Relaxed structures from a DFT study of perovskite SrTiO3 with 1 Ga for Ti and 1 F for O in 4 formula units; lowest arrangement found, stress-free

They can include metastable forms, forms that only their symmetry keeps from distorting, and reference structures, such as a clean host or a free molecule. Many lattices were held, and may come from another functional. Learned potentials proposed many of the starting structures, and made any amorphous part.

A crystal, started in the perovskite structure (1 F, 1 Ga, 11 O, 4 Sr and 3 Ti atoms), loosely relaxed in PBEsol with the lattice free:
20
Lattice="3.8673 3.8707 -0.0004 3.8795 -3.8829 -0.0011 0.0014 -0.0006 -7.8812" pbc="T T T"
F 2.121 -2.103 -7.875
O 1.947 -0.025 -6.119
O 3.893 1.924 -6.135
Ti 5.813 -1.947 -5.855
O 3.865 -1.954 -5.786
O 5.816 0.002 -5.805
Ti 5.785 1.949 -5.768
O 2.086 1.799 -3.988
O 5.628 2.091 -3.975
Sr 3.85 -3.853 -3.842
Sr 3.884 -0.019 -3.841
O 3.877 -1.944 -2.119
O 5.807 -0.009 -2.103
Ga 5.795 1.941 -2.054
Ti 5.808 -1.943 -1.875
O 1.937 -0.001 -1.807
O 3.869 1.934 -1.79
O 5.658 -1.809 -0.001
Sr 0.016 -0.015 -0.002
Sr 3.863 0.006 -0.009

A crystal, started in the perovskite structure (GaSr4Ti3O11F), loosely relaxed in PBEsol with the lattice free:
{"group": "Pm", "cell": {"a": 5.502, "b": 7.821, "c": 5.504, "beta": 90.62}, "sites": [["F", "1a", 0.694, 0, 0.6956], ["Ga", "1b", 0.999, 0.5, 0.4993], ["O", "1a", 0.2022, 0, 0.7914], ["O", "1a", 0.2974, 0, 0.2961], ["O", "1a", 0.7897, 0, 0.1978], ["O", "1b", 0.2445, 0.5, 0.2389], ["O", "1b", 0.2592, 0.5, 0.7419], ["O", "1b", 0.7375, 0.5, 0.2554], ["O", "1b", 0.754, 0.5, 0.7606], ["O", "2c", 0.5003, 0.2445, 0.9927], ["O", "2c", 0.9907, 0.2416, 0.5008], ["Sr", "2c", 0.0006, 0.2644, 0.0001], ["Sr", "2c", 0.5028, 0.2698, 0.5024], ["Ti", "1a", 0.0257, 0, 0.4993], ["Ti", "1a", 0.498, 0, 0.0259], ["Ti", "1b", 0.5003, 0.5, 0.9984]]}

A crystal, started in the perovskite structure (GaSr4Ti3O11F), relaxed in PBEsol with the lattice free:
{"group": "Pm", "cell": {"a": 5.516, "b": 7.778, "c": 5.518, "beta": 91.11}, "sites": [["F", "1b", 0.7906, 0.5, 0.7845], ["Ga", "1b", 0.0116, 0.5, 0.4833], ["O", "1a", 0.2343, 0, 0.7658], ["O", "1a", 0.2737, 0, 0.2619], ["O", "1a", 0.7333, 0, 0.7264], ["O", "1a", 0.7735, 0, 0.2237], ["O", "1b", 0.2164, 0.5, 0.2045], ["O", "1b", 0.2921, 0.5, 0.7134], ["O", "1b", 0.7152, 0.5, 0.2764], ["O", "2c", 0.5089, 0.251, 0.9902], ["O", "2c", 0.9993, 0.2492, 0.5001], ["Sr", "2c", 0.4973, 0.2473, 0.5029], ["Sr", "2c", 0.9943, 0.2424, 0.0005], ["Ti", "1a", 0.4945, 0, 0.0039], ["Ti", "1a", 0.9916, 0, 0.5047], ["Ti", "1b", 0.4789, 0.5, 0.0135]]}

A crystal, started in the perovskite structure (GaSr4Ti3O11F), relaxed in r2SCAN+rVV10 with the lattice free:
{"group": "Pm", "cell": {"a": 5.523, "b": 7.775, "c": 5.524, "beta": 90.98}, "sites": [["F", "1b", 0.7837, 0.5, 0.7768], ["Ga", "1b", 0.0119, 0.5, 0.4839], ["O", "1a", 0.2382, 0, 0.7618], ["O", "1a", 0.2685, 0, 0.258], ["O", "1a", 0.7373, 0, 0.7314], ["O", "1a", 0.7677, 0, 0.2293], ["O", "1b", 0.2232, 0.5, 0.212], ["O", "1b", 0.2853, 0.5, 0.7193], ["O", "1b", 0.7223, 0.5, 0.2703], ["O", "2c", 0.5084, 0.2511, 0.9905], ["O", "2c", 0.9985, 0.2497, 0.5008], ["Sr", "2c", 0.4981, 0.2476, 0.502], ["Sr", "2c", 0.9947, 0.244, 0.0001], ["Ti", "1a", 0.4952, 0, 0.0025], ["Ti", "1a", 0.9929, 0, 0.5039], ["Ti", "1b", 0.4797, 0.5, 0.0136]]}

A crystal, started in the perovskite structure (GaSr4Ti3O11F), relaxed in LDA with the lattice free:
{"group": "Pm", "cell": {"a": 5.455, "b": 7.713, "c": 5.457, "beta": 90.89}, "sites": [["F", "1b", 0.7912, 0.5, 0.786], ["Ga", "1b", 0.0111, 0.5, 0.4839], ["O", "1a", 0.2299, 0, 0.7701], ["O", "1a", 0.2738, 0, 0.2661], ["O", "1a", 0.729, 0, 0.7255], ["O", "1a", 0.7741, 0, 0.2231], ["O", "1b", 0.2149, 0.5, 0.2043], ["O", "1b", 0.2922, 0.5, 0.7125], ["O", "1b", 0.7148, 0.5, 0.2777], ["O", "2c", 0.5088, 0.2511, 0.9905], ["O", "2c", 0.9979, 0.2496, 0.502], ["Sr", "2c", 0.4988, 0.2473, 0.501], ["Sr", "2c", 0.9957, 0.243, 0.9991], ["Ti", "1a", 0.4974, 0, 0.0005], ["Ti", "1a", 0.995, 0, 0.5019], ["Ti", "1b", 0.4798, 0.5, 0.0125]]}
